Relaxed structures: I4/mmm TiGa3(001) on Pm-3m KZnF3(100)

5 cells of TiGa3(001) on 4 of KZnF3(100), with [2-10] along [010]; the film is strained by −3.8% and −3.8% in the plane and +2.1% along its normal. The learned potential PET-MAD placed the film on the substrate, for up to three pairs of terminations. DFT then relaxed up to 6 Å on each side of the interface, with the rest of the substrate held and the rest of the film rigid, and the same atoms of each slab alone.

The interface (60 F, 45 Ga, 20 K, 15 Ti and 20 Zn atoms), relaxed in r2SCAN+rVV10:
160
Lattice="8.0688 0 0 0 8.0688 0 0 0 44.8" pbc="T T F"
F 2.012 2.016 6.591
F 6.047 2.016 6.591
F 2.012 6.05 6.591
F 6.047 6.05 6.591
K 4.032 4.032 6.76
K 8.066 4.032 6.76
K 4.032 8.067 6.76
K 8.066 8.067 6.76
F 2.014 0 8.628
F 6.048 0 8.628
Zn 2.014 2.017 8.584
F 4.032 2.014 8.627
Zn 6.048 2.017 8.584
F 8.066 2.014 8.627
F 2.014 4.034 8.628
F 6.048 4.034 8.628
F 4.032 6.049 8.627
F 8.066 6.049 8.627
Zn 2.014 6.051 8.584
Zn 6.048 6.051 8.584
F 2.016 2.016 10.614
F 6.051 2.016 10.614
K 4.033 4.03 10.65
K 8.067 4.03 10.65
F 2.016 6.05 10.614
F 6.051 6.05 10.614
K 4.033 8.065 10.65
K 8.067 8.065 10.65
F 2.017 0 12.63
F 6.052 0 12.63
F 0 2.017 12.63
Zn 2.017 2.017 12.63
F 4.034 2.017 12.63
Zn 6.052 2.017 12.63
F 2.017 4.034 12.63
F 6.052 4.034 12.63
F 0 6.052 12.63
Zn 2.017 6.052 12.63
F 4.034 6.052 12.63
Zn 6.052 6.052 12.63
K 0 0 14.647
K 4.034 0 14.647
F 2.017 2.017 14.647
F 6.052 2.017 14.647
K 0 4.034 14.647
K 4.034 4.034 14.647
F 2.017 6.052 14.647
F 6.052 6.052 14.647
F 2.017 0 16.664
F 6.052 0 16.664
F 0 2.017 16.664
Zn 2.017 2.017 16.664
F 4.034 2.017 16.664
Zn 6.052 2.017 16.664
F 2.017 4.034 16.664
F 6.052 4.034 16.664
F 0 6.052 16.664
Zn 2.017 6.052 16.664
F 4.034 6.052 16.664
Zn 6.052 6.052 16.664
K 0 0 18.681
K 4.034 0 18.681
F 2.017 2.017 18.681
F 6.052 2.017 18.681
K 0 4.034 18.681
K 4.034 4.034 18.681
F 2.017 6.052 18.681
F 6.052 6.052 18.681
F 4.049 2.02 20.641
F 8.054 2.015 20.638
F 2.015 4.051 20.64
F 2.02 8.055 20.639
Zn 2.017 2.018 20.671
Zn 6.052 2.019 20.703
F 6.073 4.057 20.718
F 4.054 6.03 20.719
Zn 2.015 6.053 20.703
Zn 6.051 6.052 20.725
F 8.046 6.075 20.718
F 6.028 8.049 20.72
K 8.023 0.089 22.622
F 2.017 2.022 22.635
K 4.079 3.948 22.624
K 0.09 4.079 22.626
K 3.947 8.023 22.621
F 6.058 2.024 22.72
F 2.009 6.056 22.719
F 6.048 6.054 22.897
F 4.093 1.762 24.359
F 8.018 2.273 24.37
F 2.276 4.095 24.369
F 1.764 8.018 24.36
Zn 2.02 2.012 24.694
Zn 6.055 2.02 24.806
Zn 2.008 6.06 24.807
Zn 6.044 6.055 24.894
F 5.413 4.112 25.035
F 7.986 5.423 25.035
F 4.102 6.684 25.035
F 6.674 7.996 25.035
Ga 4.309 1.234 26.839
Ga 2.788 4.32 26.83
Ga 7.764 2.806 26.86
Ga 1.217 7.776 26.866
Ti 6.809 0.424 27.117
Ti 5.267 3.615 27.112
Ti 0.409 5.281 27.115
Ti 3.6 6.823 27.114
Ti 2.003 2.018 27.488
Ga 6.039 6.053 27.51
Ga 6.038 2.019 29.317
Ga 2.005 6.053 29.316
Ga 2.794 0.387 29.42
Ga 0.372 1.23 29.422
Ga 3.637 2.808 29.417
Ga 1.216 3.652 29.42
Ga 6.873 4.408 29.404
Ga 4.392 5.219 29.401
Ga 7.684 6.887 29.405
Ga 5.205 7.7 29.401
Ga 6.849 0.41 31.632
Ti 4.433 1.209 31.626
Ga 2.004 2.019 31.648
Ti 7.644 2.829 31.627
Ga 5.228 3.628 31.631
Ti 2.814 4.448 31.626
Ga 0.395 5.243 31.633
Ti 6.038 6.053 31.645
Ga 3.613 6.864 31.631
Ti 1.194 7.659 31.627
Ga 2.811 0.406 33.862
Ga 0.39 1.212 33.863
Ga 6.039 2.02 33.862
Ga 3.618 2.826 33.863
Ga 1.197 3.634 33.862
Ga 6.845 4.44 33.863
Ga 4.425 5.247 33.862
Ga 2.004 6.054 33.863
Ga 7.652 6.861 33.862
Ga 5.231 7.667 33.863
Ti 6.846 0.405 36.008
Ti 2.004 2.018 36.008
Ti 5.232 3.632 36.008
Ti 0.391 5.246 36.008
Ti 3.618 6.86 36.008
Ga 4.425 1.211 36.166
Ga 7.653 2.825 36.166
Ga 2.812 4.439 36.166
Ga 6.039 6.053 36.166
Ga 1.198 7.666 36.166
Ga 2.809 0.409 38.32
Ga 0.39 1.213 38.325
Ga 6.037 2.022 38.32
Ga 3.617 2.827 38.325
Ga 1.195 3.636 38.32
Ga 6.845 4.441 38.325
Ga 4.423 5.25 38.32
Ga 2.003 6.054 38.325
Ga 7.65 6.864 38.32
Ga 5.231 7.668 38.325

The strained slab of I4/mmm TiGa3(001) alone (45 Ga and 15 Ti atoms), relaxed in r2SCAN+rVV10:
60
Lattice="8.0688 0 0 0 8.0688 0 0 0 25.6" pbc="T T F"
Ga 4.42 1.216 6.969
Ga 7.648 2.829 6.966
Ga 2.806 4.443 6.97
Ga 6.034 6.057 6.967
Ga 1.193 7.67 6.97
Ti 6.841 0.409 7.423
Ti 1.999 2.023 7.424
Ti 5.227 3.636 7.423
Ti 0.385 5.25 7.423
Ti 3.613 6.864 7.424
Ga 2.807 0.41 9.523
Ga 0.386 1.217 9.521
Ga 6.034 2.024 9.522
Ga 3.614 2.83 9.522
Ga 1.193 3.638 9.521
Ga 6.841 4.444 9.522
Ga 4.42 5.251 9.522
Ga 2 6.058 9.522
Ga 7.648 6.865 9.522
Ga 5.227 7.671 9.521
Ga 6.84 0.409 11.73
Ga 1.999 2.023 11.732
Ga 5.226 3.637 11.733
Ga 0.385 5.25 11.731
Ga 3.613 6.864 11.733
Ti 4.419 1.216 11.798
Ti 7.647 2.83 11.797
Ti 2.806 4.444 11.798
Ti 6.033 6.057 11.797
Ti 1.192 7.671 11.798
Ga 2.806 0.41 14.007
Ga 0.385 1.216 14.009
Ga 6.033 2.024 14.007
Ga 3.612 2.83 14.009
Ga 1.192 3.638 14.007
Ga 6.84 4.444 14.009
Ga 4.42 5.251 14.007
Ga 1.998 6.058 14.009
Ga 7.647 6.865 14.007
Ga 5.226 7.671 14.009
Ti 6.84 0.408 16.153
Ti 1.999 2.022 16.153
Ti 5.227 3.636 16.153
Ti 0.385 5.25 16.153
Ti 3.613 6.864 16.153
Ga 4.42 1.215 16.311
Ga 7.648 2.829 16.311
Ga 2.806 4.443 16.311
Ga 6.034 6.056 16.311
Ga 1.193 7.67 16.311
Ga 2.804 0.413 18.465
Ga 0.384 1.217 18.471
Ga 6.031 2.026 18.465
Ga 3.612 2.831 18.471
Ga 1.19 3.64 18.465
Ga 6.839 4.445 18.471
Ga 4.418 5.254 18.465
Ga 1.998 6.058 18.471
Ga 7.645 6.868 18.465
Ga 5.226 7.672 18.471

The interface (60 F, 45 Ga, 20 K, 15 Ti and 20 Zn atoms), relaxed in r2SCAN+rVV10:
160
Lattice="8.0688 0 0 0 8.0688 0 0 0 46.08" pbc="T T F"
F 4.028 2.02 6.749
F 8.062 2.02 6.749
F 2.008 4.033 6.746
F 6.042 4.033 6.746
F 4.028 6.055 6.749
F 8.062 6.055 6.749
F 2.008 8.067 6.746
F 6.042 8.067 6.746
Zn 2.01 2.018 6.815
Zn 6.044 2.018 6.815
Zn 2.01 6.052 6.815
Zn 6.044 6.052 6.815
K 4.029 -0.001 8.733
K 8.064 -0.001 8.733
K 4.029 4.034 8.733
K 8.064 4.034 8.733
F 2.013 2.017 8.801
F 6.048 2.017 8.801
F 2.013 6.051 8.801
F 6.048 6.051 8.801
F 2.013 0.002 10.813
F 6.047 0.002 10.813
Zn 2.013 2.019 10.816
F 4.03 2.017 10.811
Zn 6.048 2.019 10.816
F 8.065 2.017 10.811
F 2.013 4.036 10.813
F 6.047 4.036 10.813
Zn 2.013 6.053 10.816
F 4.03 6.051 10.811
Zn 6.048 6.053 10.816
F 8.065 6.051 10.811
K 0 0 12.826
K 4.034 0 12.826
F 2.017 2.017 12.826
F 6.052 2.017 12.826
K 0 4.034 12.826
K 4.034 4.034 12.826
F 2.017 6.052 12.826
F 6.052 6.052 12.826
F 2.017 0 14.843
F 6.052 0 14.843
F 0 2.017 14.843
Zn 2.017 2.017 14.843
F 4.034 2.017 14.843
Zn 6.052 2.017 14.843
F 2.017 4.034 14.843
F 6.052 4.034 14.843
F 0 6.052 14.843
Zn 2.017 6.052 14.843
F 4.034 6.052 14.843
Zn 6.052 6.052 14.843
K 0 0 16.861
K 4.034 0 16.861
F 2.017 2.017 16.861
F 6.052 2.017 16.861
K 0 4.034 16.861
K 4.034 4.034 16.861
F 2.017 6.052 16.861
F 6.052 6.052 16.861
F 2.017 0 18.878
F 6.052 0 18.878
F 0 2.017 18.878
Zn 2.017 2.017 18.878
F 4.034 2.017 18.878
Zn 6.052 2.017 18.878
F 2.017 4.034 18.878
F 6.052 4.034 18.878
F 0 6.052 18.878
Zn 2.017 6.052 18.878
F 4.034 6.052 18.878
Zn 6.052 6.052 18.878
F 2.041 2.014 20.894
F 6.049 1.978 20.889
K 0.027 4.028 20.896
K 4.023 4.028 20.892
F 2.025 6.05 20.896
F 6.047 6.074 20.894
K 0.038 8.063 20.883
K 4.014 8.064 20.887
F 2.031 4.032 22.768
F 2.042 8.062 22.775
Zn 2.036 2.015 22.908
Zn 6.08 1.992 22.88
F 8.019 1.99 22.894
Zn 2.021 6.044 22.912
Zn 6.058 6.032 22.887
F 7.997 6.053 22.936
F 4.139 1.997 22.963
F 4.121 6.044 22.971
F 6.068 4.011 23.061
F 6.058 8.05 23.23
F 2.062 2.018 24.809
F 2.009 6.058 24.819
K 0.227 0.012 24.957
K 0.161 4.038 25.02
K 3.841 4.02 24.97
K 3.829 8.043 25.031
F 5.949 4.974 26.045
F 7.194 1.983 26.107
Ga 3.329 5.849 27.947
Ga 1.752 1.024 27.966
Ti 7.376 1.832 28.04
Ti 5.767 5.054 27.991
Ga 6.571 7.475 28.011
Ga 4.904 2.594 28.103
Ga 0.153 4.274 28.257
Ti 4.116 0.182 28.441
Ti 2.538 3.433 28.412
Ti 0.973 6.691 28.403
Ga 0.131 0.216 30.439
Ga 5.781 1.008 30.44
Ga 6.576 3.433 30.439
Ga 4.161 4.24 30.434
Ga 7.381 5.873 30.449
Ga 4.959 6.658 30.446
Ga 3.358 1.817 30.47
Ga 0.94 2.631 30.464
Ga 1.747 5.065 30.473
Ga 2.543 7.475 30.493
Ga 4.159 0.211 32.712
Ti 1.732 1.018 32.706
Ga 7.382 1.819 32.7
Ti 4.971 2.637 32.699
Ga 2.549 3.436 32.711
Ti 0.123 4.235 32.706
Ga 5.777 5.051 32.697
Ti 3.362 5.855 32.703
Ga 0.935 6.662 32.715
Ti 6.581 7.469 32.691
Ga 0.127 0.209 34.936
Ga 5.775 1.015 34.937
Ga 3.355 1.823 34.936
Ga 0.934 2.629 34.937
Ga 6.582 3.436 34.936
Ga 4.161 4.243 34.937
Ga 1.741 5.05 34.936
Ga 7.389 5.856 34.937
Ga 4.968 6.664 34.936
Ga 2.547 7.47 34.937
Ti 4.162 0.207 37.082
Ti 7.389 1.821 37.082
Ti 2.548 3.435 37.082
Ti 5.775 5.048 37.082
Ti 0.934 6.662 37.082
Ga 1.741 1.014 37.239
Ga 4.969 2.628 37.239
Ga 0.128 4.242 37.239
Ga 3.355 5.855 37.239
Ga 6.583 7.469 37.239
Ga 0.125 0.211 39.394
Ga 5.774 1.016 39.399
Ga 3.353 1.825 39.394
Ga 0.933 2.63 39.399
Ga 6.58 3.439 39.394
Ga 4.161 4.243 39.399
Ga 1.739 5.053 39.394
Ga 7.388 5.857 39.399
Ga 4.966 6.667 39.394
Ga 2.547 7.471 39.399

The interface (60 F, 45 Ga, 20 K, 15 Ti and 20 Zn atoms), relaxed in r2SCAN+rVV10:
160
Lattice="8.0688 0 0 0 8.0688 0 0 0 46.08" pbc="T T F"
F 2.012 2.016 7.037
F 6.047 2.016 7.037
F 2.012 6.05 7.037
F 6.047 6.05 7.037
K 4.032 4.032 7.205
K 8.066 4.032 7.205
K 4.032 8.067 7.205
K 8.066 8.067 7.205
Zn 2.014 2.017 9.03
Zn 6.048 2.017 9.03
Zn 2.014 6.051 9.03
Zn 6.048 6.051 9.03
F 2.014 0 9.073
F 6.048 0 9.073
F 4.032 2.014 9.073
F 8.066 2.014 9.073
F 2.014 4.034 9.073
F 6.048 4.034 9.073
F 4.032 6.049 9.073
F 8.066 6.049 9.073
F 2.016 2.016 11.06
F 6.051 2.016 11.06
K 4.033 4.03 11.096
K 8.067 4.03 11.096
F 2.016 6.05 11.06
F 6.051 6.05 11.06
K 4.033 8.065 11.096
K 8.067 8.065 11.096
F 2.017 0 13.075
F 6.052 0 13.075
F 0 2.017 13.075
Zn 2.017 2.017 13.075
F 4.034 2.017 13.075
Zn 6.052 2.017 13.075
F 2.017 4.034 13.075
F 6.052 4.034 13.075
F 0 6.052 13.075
Zn 2.017 6.052 13.075
F 4.034 6.052 13.075
Zn 6.052 6.052 13.075
K 0 0 15.093
K 4.034 0 15.093
F 2.017 2.017 15.093
F 6.052 2.017 15.093
K 0 4.034 15.093
K 4.034 4.034 15.093
F 2.017 6.052 15.093
F 6.052 6.052 15.093
F 2.017 0 17.11
F 6.052 0 17.11
F 0 2.017 17.11
Zn 2.017 2.017 17.11
F 4.034 2.017 17.11
Zn 6.052 2.017 17.11
F 2.017 4.034 17.11
F 6.052 4.034 17.11
F 0 6.052 17.11
Zn 2.017 6.052 17.11
F 4.034 6.052 17.11
Zn 6.052 6.052 17.11
K 0 0 19.127
K 4.034 0 19.127
F 2.017 2.017 19.127
F 6.052 2.017 19.127
K 0 4.034 19.127
K 4.034 4.034 19.127
F 2.017 6.052 19.127
F 6.052 6.052 19.127
F 2.019 0.008 21.119
Zn 2.031 2.026 21.135
F 4.041 2.018 21.054
Zn 6.044 2.023 21.148
F 2.023 4.047 21.142
F 6.052 4.038 21.118
F 0.005 6.056 21.062
Zn 2.016 6.062 21.142
Zn 6.063 6.053 21.141
F 6.058 0.003 21.158
F 0.001 2.023 21.195
F 4.041 6.06 21.207
K 4.038 0.026 23.114
F 2.208 2.025 23.134
K 0 4.05 23.081
K 4.047 4.037 23.131
K 0.013 8.06 23.09
F 5.874 2.072 23.169
F 6.24 6.001 23.157
F 1.863 6.117 23.161
F 0.015 2.01 24.756
F 1.947 4.096 24.938
F 4.061 6.047 24.881
F 6.057 8.052 24.918
F 2.075 0.051 25.058
Zn 1.936 2.077 25.127
F 6.121 4.057 25.128
Zn 6.155 1.998 25.172
Zn 2.111 6.093 25.161
Zn 6.013 6.065 25.156
F 4.009 2.127 25.434
F 0.025 6.175 25.578
Ga 4.107 2.265 27.522
Ga 0.087 6.315 27.634
Ga 6.542 1.461 27.729
Ga 1.684 3.098 27.739
Ga 0.945 0.683 27.796
Ga 2.556 5.511 27.809
Ga 5.685 7.083 27.82
Ga 7.316 3.878 27.908
Ga 4.928 4.669 27.877
Ga 3.328 7.918 27.885
Ga 0.098 2.268 29.894
Ga 4.94 0.666 29.953
Ga 3.311 3.876 29.977
Ti 0.897 4.698 30.029
Ga 6.537 5.506 30.015
Ga 1.708 7.12 29.981
Ti 7.35 7.925 29.997
Ti 2.526 1.465 30.102
Ti 5.734 3.082 30.11
Ti 4.117 6.3 30.125
Ga 0.882 0.664 32.264
Ga 6.542 1.477 32.257
Ga 4.123 2.271 32.276
Ga 1.705 3.073 32.262
Ga 7.368 3.89 32.276
Ga 4.939 4.689 32.281
Ga 2.513 5.497 32.265
Ga 0.09 6.314 32.264
Ga 5.73 7.123 32.265
Ga 3.308 7.925 32.277
Ti 4.931 0.662 34.459
Ti 0.09 2.276 34.459
Ti 3.317 3.89 34.459
Ti 6.545 5.504 34.459
Ti 1.703 7.117 34.459
Ga 2.51 1.469 34.579
Ga 5.737 3.083 34.579
Ga 0.896 4.696 34.579
Ga 4.123 6.31 34.579
Ga 7.351 7.924 34.579
Ga 0.897 0.662 36.75
Ga 4.124 2.276 36.75
Ga 7.352 3.889 36.75
Ga 2.51 5.503 36.75
Ga 5.738 7.117 36.75
Ga 6.545 1.469 36.75
Ga 1.704 3.083 36.75
Ga 4.931 4.697 36.75
Ga 0.09 6.311 36.75
Ga 3.317 7.924 36.75
Ti 2.514 1.465 38.855
Ti 5.741 3.079 38.855
Ti 0.9 4.692 38.855
Ti 4.128 6.306 38.855
Ti 7.355 7.92 38.855
Ga 4.936 0.654 39.113
Ga 0.094 2.268 39.113
Ga 3.322 3.882 39.113
Ga 6.549 5.495 39.113
Ga 1.708 7.109 39.113

The strained slab of I4/mmm TiGa3(001) alone (45 Ga and 15 Ti atoms), relaxed in r2SCAN+rVV10:
60
Lattice="8.0688 0 0 0 8.0688 0 0 0 25.6" pbc="T T F"
Ga 0.918 0.687 7.061
Ga 6.566 1.495 7.061
Ga 4.146 2.301 7.061
Ga 1.725 3.108 7.061
Ga 7.373 3.915 7.061
Ga 4.952 4.722 7.061
Ga 2.532 5.529 7.061
Ga 0.111 6.336 7.061
Ga 5.759 7.143 7.061
Ga 3.339 7.95 7.061
Ga 4.952 0.687 9.222
Ga 0.111 2.301 9.222
Ga 3.339 3.915 9.222
Ga 6.566 5.529 9.222
Ga 1.725 7.142 9.222
Ti 2.532 1.494 9.411
Ti 5.759 3.108 9.411
Ti 0.918 4.722 9.411
Ti 4.146 6.335 9.411
Ti 7.373 7.949 9.411
Ga 0.918 0.687 11.592
Ga 6.566 1.494 11.592
Ga 4.146 2.301 11.592
Ga 1.725 3.108 11.592
Ga 7.373 3.914 11.592
Ga 4.952 4.721 11.592
Ga 2.532 5.528 11.592
Ga 0.111 6.335 11.592
Ga 5.759 7.142 11.592
Ga 3.339 7.949 11.592
Ti 4.952 0.687 13.784
Ti 0.111 2.3 13.784
Ti 3.339 3.914 13.784
Ti 6.566 5.528 13.784
Ti 1.725 7.142 13.784
Ga 2.531 1.493 13.903
Ga 5.759 3.107 13.903
Ga 0.917 4.721 13.903
Ga 4.145 6.335 13.903
Ga 7.372 7.948 13.903
Ga 0.918 0.686 16.074
Ga 6.566 1.494 16.074
Ga 4.146 2.3 16.074
Ga 1.725 3.107 16.074
Ga 7.373 3.914 16.074
Ga 4.952 4.721 16.074
Ga 2.532 5.527 16.074
Ga 0.111 6.335 16.074
Ga 5.76 7.141 16.074
Ga 3.339 7.949 16.074
Ti 2.535 1.489 18.179
Ti 5.763 3.103 18.179
Ti 0.922 4.717 18.179
Ti 4.149 6.331 18.179
Ti 7.377 7.944 18.179
Ga 4.957 0.679 18.437
Ga 0.116 2.292 18.437
Ga 3.343 3.906 18.437
Ga 6.571 5.52 18.437
Ga 1.73 7.134 18.437
